Relaxed point defects in PdCO3 (P21/m)

Each is one defect in a periodic cell, named by the atoms that it adds and removes. Nearby atoms may have rearranged, and its site needn't be the most stable one. Unless it was free, the lattice is the bulk crystal's, which may come from another functional.

One interstitial C atom (C17O48Pd16, charge +1, atomic moments summing to 1 μB), loosely relaxed in r2SCAN+rVV10:
81
Lattice="8.3865 -6.316 -0.0115 -8.3865 -6.316 0.0115 -6.5435 0 -8.7598" pbc="T T T"
Pd -6.499 -12.598 -8.726
Pd -6.543 -9.45 -8.696
Pd -6.534 -6.255 -8.59
Pd -6.497 -3.063 -8.602
O -10.113 -7.894 -7.7
O -1.781 -7.918 -7.72
O -5.979 -7.896 -7.562
O -5.854 -1.494 -7.58
O -12.217 -5.907 -7.463
O -3.829 -5.831 -7.5
O -3.768 -3.551 -7.472
O -3.811 -9.943 -7.44
O -7.959 -9.953 -7.339
O 0.492 -5.915 -7.349
O -7.96 -5.807 -7.262
O -7.901 -3.515 -7.237
C -3.808 -11.1 -6.902
C -3.805 -4.699 -6.924
C 0.449 -4.775 -6.791
C -7.937 -4.661 -6.696
C -10.238 -7.9 -6.369
C -1.95 -7.902 -6.401
C -6.094 -7.909 -6.232
C -5.931 -1.492 -6.25
O -2.023 -6.74 -5.886
O -1.948 -9.022 -5.806
O -10.255 -6.76 -5.807
O -1.872 -2.723 -5.813
O -6.113 -9.055 -5.682
O -6.084 -6.773 -5.665
O 2.519 -6.662 -5.699
O -5.974 -2.626 -5.683
O -3.877 -11.118 -5.563
O -3.928 -4.692 -5.594
O 0.344 -4.801 -5.456
O -8.04 -4.681 -5.373
Pd -3.405 -9.534 -4.497
Pd -3.442 -6.32 -4.54
Pd 1.009 -6.404 -4.412
Pd -11.645 -6.345 -4.41
Pd -3.296 -3.148 -4.445
Pd -7.504 -6.299 -4.315
Pd 0.864 -3.212 -4.326
Pd -7.374 -3.134 -4.295
O -0.756 -6.678 -3.465
O -2.97 -7.939 -3.395
O -2.655 -1.601 -3.304
O -6.98 -7.914 -3.242
O 1.672 -7.896 -3.211
O -4.722 -3.616 -3.084
O -4.716 -9.945 -3.037
O -4.635 -5.893 -2.99
O 3.712 -5.906 -3.041
O -8.895 -5.823 -2.951
O -0.647 -3.825 -2.998
O -0.42 -9.856 -2.942
C -1.252 -6.073 -2.527
C 3.692 -4.769 -2.482
C -4.71 -4.724 -2.476
C -0.472 -11.006 -2.392
C -2.648 -7.935 -2.171
C -0.809 -4.693 -2.141
C -2.79 -1.604 -1.976
C -7.026 -7.889 -1.911
C 1.404 -7.845 -1.899
O -2.201 -6.648 -1.74
O 5.596 -6.786 -1.415
O -6.966 -6.747 -1.362
O 1.177 -6.678 -1.43
O -2.823 -2.75 -1.419
O 1.326 -2.711 -1.353
O 1.443 -8.939 -1.271
O -2.643 -8.83 -1.341
O -4.835 -4.714 -1.157
O 3.614 -4.746 -1.153
O -0.582 -11.017 -1.063
O -0.626 -4.608 -0.87
Pd -4.174 -9.463 -0.05
Pd -4.148 -6.29 -0.065
Pd 4.172 -6.337 -0.057
Pd -4.241 -3.164 -0.045

O in place of one Pd atom (C16O49Pd15, charge -2), loosely relaxed in r2SCAN+rVV10:
80
Lattice="8.3865 -6.316 -0.0115 -8.3865 -6.316 0.0115 -6.5435 0 -8.7598" pbc="T T T"
Pd -6.483 -9.499 -8.722
Pd -6.518 -6.269 -8.715
Pd -6.482 -3.047 -8.711
O -0.311 -5.669 -8.512
O -10.17 -7.951 -7.683
O -1.753 -7.955 -7.686
O -6.006 -7.871 -7.605
O -6.027 -1.459 -7.622
O -3.883 -5.976 -7.473
O -3.816 -3.703 -7.461
O -3.704 -9.941 -7.404
O -12.097 -5.901 -7.382
O -7.956 -5.828 -7.372
O -7.935 -3.554 -7.371
O -7.962 -9.838 -7.319
O 0.162 -5.78 -7.196
C -3.865 -4.847 -6.903
C -3.715 -11.083 -6.838
C -7.945 -4.684 -6.801
C 0.373 -4.576 -6.675
C -10.243 -7.981 -6.356
C -1.849 -7.941 -6.354
C -6.054 -7.847 -6.279
C -6.091 -1.509 -6.344
O -1.808 -9.065 -5.772
O -10.208 -6.855 -5.766
O -1.906 -6.793 -5.812
O -1.878 -2.819 -5.833
O -5.996 -8.969 -5.68
O -6.083 -6.705 -5.73
O 2.305 -6.683 -5.736
O -6.075 -2.647 -5.731
O -3.969 -4.854 -5.569
O -3.803 -11.086 -5.504
O -8.046 -4.692 -5.473
O 0.461 -4.634 -5.383
Pd -3.342 -3.284 -4.497
Pd -3.222 -9.513 -4.391
Pd 0.938 -9.432 -4.36
Pd -3.302 -6.396 -4.426
Pd -3.268 -0.1 -4.44
Pd -7.374 -9.383 -4.251
Pd -7.459 -6.255 -4.313
Pd 0.965 -6.279 -4.318
O -2.693 -1.754 -3.427
O -2.638 -7.938 -3.275
O 1.52 -7.87 -3.216
O -6.867 -7.806 -3.194
O 3.7 -5.94 -3.063
O -4.764 -3.7 -3.094
O -4.637 -9.983 -3.019
O -0.43 -9.86 -2.967
O -4.658 -5.967 -3.014
O -8.863 -5.822 -2.967
O -0.451 -3.55 -2.956
O -0.443 -5.828 -2.942
C -4.7 -4.813 -2.486
C 3.736 -4.814 -2.481
C -0.378 -11.005 -2.363
C -0.431 -4.682 -2.38
C -2.785 -1.745 -2.089
C -2.732 -7.941 -1.943
C 1.453 -7.873 -1.889
C -6.86 -7.782 -1.811
O 5.575 -6.931 -1.59
O -2.797 -2.881 -1.498
O -2.743 -9.078 -1.378
O -2.728 -6.803 -1.375
O 1.488 -9.005 -1.315
O -6.731 -6.708 -1.256
O 1.456 -6.734 -1.316
O 1.485 -2.658 -1.313
O -4.755 -4.786 -1.157
O -0.313 -11.054 -1.085
O 3.661 -4.819 -1.146
O -0.484 -4.673 -1.057
Pd -4.17 -3.214 -0.063
Pd -4.187 -6.363 -0.037
Pd 4.231 -6.386 -0.022
Pd 4.19 -3.221 -0.042

O in place of one Pd atom (C16O49Pd15, charge -1, atomic moments summing to 0.9 μB), loosely relaxed in r2SCAN+rVV10:
80
Lattice="8.3865 -6.316 -0.0115 -8.3865 -6.316 0.0115 -6.5435 0 -8.7598" pbc="T T T"
Pd -6.498 -9.466 -8.727
Pd -6.532 -6.268 -8.716
Pd -6.472 -3.053 -8.71
O -0.266 -5.719 -8.491
O -10.15 -7.974 -7.687
O -1.806 -7.971 -7.715
O -5.991 -7.853 -7.593
O -5.988 -1.487 -7.604
O -3.741 -9.982 -7.427
O -3.746 -5.969 -7.425
O -12.066 -5.942 -7.375
O -7.962 -5.824 -7.368
O -3.755 -3.691 -7.437
O -7.928 -3.549 -7.368
O -7.964 -9.852 -7.325
O 0.238 -5.812 -7.208
C -3.768 -4.822 -6.87
C -3.724 -11.117 -6.85
C -7.949 -4.679 -6.797
C 0.402 -4.586 -6.676
C -10.245 -7.99 -6.357
C -1.871 -7.969 -6.381
C -6.05 -7.826 -6.266
C -6.066 -1.543 -6.327
O -1.853 -9.102 -5.814
O -10.224 -6.866 -5.768
O -1.869 -6.829 -5.818
O -1.881 -2.828 -5.828
O -5.999 -8.952 -5.672
O -6.079 -6.683 -5.715
O 2.328 -6.717 -5.717
O -6.058 -2.681 -5.714
O -3.833 -11.101 -5.516
O -3.888 -4.836 -5.545
O -8.063 -4.687 -5.469
O 0.485 -4.651 -5.39
Pd -3.29 -3.263 -4.459
Pd -3.233 -9.524 -4.413
Pd 0.936 -9.434 -4.353
Pd -3.248 -6.39 -4.42
Pd -3.272 -0.076 -4.437
Pd -7.386 -9.379 -4.257
Pd -7.487 -6.254 -4.312
Pd 0.972 -6.296 -4.314
O -2.666 -1.701 -3.384
O -2.628 -7.951 -3.298
O 1.527 -7.878 -3.203
O -6.888 -7.801 -3.195
O 3.641 -5.879 -3.133
O -4.688 -3.683 -3.065
O -4.642 -9.926 -3.038
O -0.427 -9.849 -2.952
O -4.615 -5.958 -3.029
O -8.898 -5.811 -2.958
O -0.457 -3.551 -2.959
O -0.442 -5.83 -2.948
C -4.653 -4.814 -2.481
C 3.689 -4.768 -2.527
C -0.402 -10.995 -2.353
C -0.432 -4.684 -2.384
C -2.862 -1.704 -2.063
C -2.752 -7.957 -1.967
C 1.458 -7.875 -1.877
C -6.859 -7.776 -1.812
O 5.34 -6.872 -1.59
O -2.812 -2.814 -1.455
O -2.78 -9.099 -1.41
O -2.755 -6.823 -1.396
O 1.505 -9.006 -1.299
O -6.724 -6.697 -1.266
O 1.455 -6.733 -1.306
O 1.499 -2.651 -1.309
O -4.736 -4.805 -1.155
O 3.585 -4.793 -1.193
O -0.349 -11.039 -1.071
O -0.493 -4.673 -1.061
Pd 4.132 -6.4 -0.089
Pd 4.187 -3.225 -0.062
Pd -4.177 -6.387 -0.033
Pd -4.185 -3.239 -0.044

O in place of one C atom (C15O49Pd16, charge -1, atomic moments summing to 0.9 μB), loosely relaxed in r2SCAN+rVV10:
80
Lattice="8.3865 -6.316 -0.0115 -8.3865 -6.316 0.0115 -6.5435 0 -8.7598" pbc="T T T"
Pd -10.676 -9.456 -8.684
Pd -2.289 -6.333 -8.694
O -3.896 -9.9 -7.741
O -5.958 -7.873 -7.662
O -12.283 -5.887 -7.73
O -5.96 -1.602 -7.663
O -10.131 -7.859 -7.612
O -1.741 -7.929 -7.621
O -7.921 -9.915 -7.388
O -7.958 -5.877 -7.377
O 0.464 -5.876 -7.4
O -7.958 -3.6 -7.377
O -3.705 -5.878 -7.334
O -3.704 -3.594 -7.334
O -3.394 -11.052 -7.127
C -7.971 -4.739 -6.817
C -3.689 -4.736 -6.771
C 0.458 -4.738 -6.839
C -1.907 -7.975 -6.299
C -6.063 -7.872 -6.332
C -10.294 -7.811 -6.29
C -6.064 -1.603 -6.333
O -2.072 -9.121 -5.791
O -6.069 -9.009 -5.771
O 2.318 -6.782 -5.784
O -10.456 -6.665 -5.78
O -6.072 -6.732 -5.768
O -6.074 -2.743 -5.768
O -1.798 -6.855 -5.693
O -1.798 -2.615 -5.695
O -8.076 -4.739 -5.484
O 0.342 -4.738 -5.51
O -3.741 -4.736 -5.448
O -4.141 -11.052 -5.137
Pd -7.454 -9.482 -4.388
Pd -3.219 -6.355 -4.362
Pd -7.463 -6.307 -4.374
Pd 0.933 -6.31 -4.4
Pd -7.461 -3.17 -4.374
Pd -3.217 -3.116 -4.363
Pd -3.402 -9.548 -4.287
Pd 4.989 -6.237 -4.297
O -6.876 -7.904 -3.281
O -2.675 -7.938 -3.257
O 1.511 -7.888 -3.292
O -2.673 -1.534 -3.256
O -4.669 -5.878 -3.061
O -4.666 -3.592 -3.06
O -0.479 -9.916 -3.01
O -8.864 -5.878 -2.998
O -0.47 -5.877 -3.026
O -0.47 -3.602 -3.027
O -4.764 -9.91 -2.837
O 3.622 -5.88 -2.849
C -4.665 -4.735 -2.491
C -0.483 -4.739 -2.461
C -0.475 -11.055 -2.444
C 3.648 -4.737 -2.296
C -6.991 -7.907 -1.951
C 1.396 -7.885 -1.962
C -2.718 -7.912 -1.927
C -2.716 -1.559 -1.926
O 1.392 -9.025 -1.406
O -6.992 -6.768 -1.394
O -2.671 -6.778 -1.367
O 1.375 -6.75 -1.392
O 5.65 -6.737 -1.355
O -2.67 -2.693 -1.365
O 1.372 -2.727 -1.394
O -2.737 -9.049 -1.344
O -4.749 -4.735 -1.183
O -0.556 -11.054 -1.115
O -0.603 -4.739 -1.134
O 3.635 -4.737 -0.97
Pd 4.17 -9.415 -0.091
Pd -4.219 -6.369 -0.079
Pd 0.024 -9.477 0
Pd -8.363 -6.315 0.01
Pd -0.016 -6.305 -0.009
Pd -0.018 -3.173 -0.009

Pd in place of one O atom (C16O47Pd17, charge -1, atomic moments summing to 1 μB), relaxed in r2SCAN+rVV10:
80
Lattice="8.3865 -6.316 -0.0115 -8.3865 -6.316 0.0115 -6.5435 0 -8.7598" pbc="T T T"
Pd -10.667 -9.442 -8.718
Pd -2.285 -6.353 -8.731
Pd -6.537 -6.313 -8.737
Pd -6.536 -3.161 -8.736
O -1.747 -7.963 -7.659
O -3.83 -9.907 -7.556
O -5.968 -7.913 -7.632
O -10.135 -7.826 -7.648
O -5.967 -1.561 -7.632
O -12.216 -5.885 -7.545
O -8.029 -9.915 -7.405
O -7.957 -5.877 -7.361
O -3.689 -5.879 -7.368
O 0.358 -5.874 -7.416
O -7.956 -3.598 -7.36
O -3.688 -3.595 -7.368
C -4.072 -11.054 -7.11
C 0.32 -4.736 -6.851
C -7.955 -4.737 -6.797
C -3.676 -4.737 -6.805
C -1.88 -8.008 -6.328
C -6.067 -7.899 -6.316
C -10.265 -7.782 -6.316
C -6.067 -1.575 -6.315
O -1.992 -9.156 -5.815
O 2.235 -6.745 -5.752
O -10.374 -6.633 -5.804
O -6.152 -9.045 -5.741
O -1.798 -6.881 -5.737
O -6.019 -6.781 -5.725
O -6.021 -2.692 -5.725
O -1.798 -2.593 -5.737
Pd -5.03 -11.054 -5.465
O -8.029 -4.738 -5.469
O -3.732 -4.736 -5.481
O 0.166 -4.736 -5.521
Pd 0.927 -9.469 -4.371
Pd -3.186 -6.352 -4.379
Pd -7.459 -6.325 -4.361
Pd 0.801 -6.315 -4.381
Pd 0.803 -3.158 -4.38
Pd -3.185 -3.121 -4.377
Pd -3.3 -12.527 -4.328
Pd -3.304 -9.577 -4.329
O 1.474 -7.87 -3.26
O -6.908 -7.918 -3.249
O -2.582 -7.887 -3.242
O -2.579 -1.586 -3.24
O -4.627 -5.878 -3.052
O -4.624 -3.596 -3.052
O -0.511 -9.915 -3.023
O -8.895 -5.877 -3.011
O -0.56 -5.873 -2.972
O 3.677 -5.87 -2.953
O -0.559 -3.599 -2.971
O -4.711 -9.92 -2.94
C -0.523 -11.054 -2.461
C -4.639 -4.738 -2.495
C -0.542 -4.736 -2.403
C 3.722 -4.738 -2.366
C -6.983 -7.909 -1.918
C -2.709 -7.857 -1.933
C 1.402 -7.88 -1.93
C -2.707 -1.617 -1.932
O 1.392 -9.023 -1.372
O -6.991 -6.766 -1.359
O 5.657 -6.8 -1.353
O -2.724 -6.712 -1.371
O 1.421 -6.745 -1.356
O -2.723 -2.762 -1.37
O 1.42 -2.728 -1.355
O -2.732 -8.99 -1.343
O -4.761 -4.737 -1.172
O -0.643 -11.054 -1.132
O -0.591 -4.736 -1.077
O 3.721 -4.738 -1.05
Pd -4.176 -6.3 -0.056
Pd -4.176 -3.175 -0.053
Pd -0.052 -9.474 -0.017
Pd 8.339 -6.313 -0.026
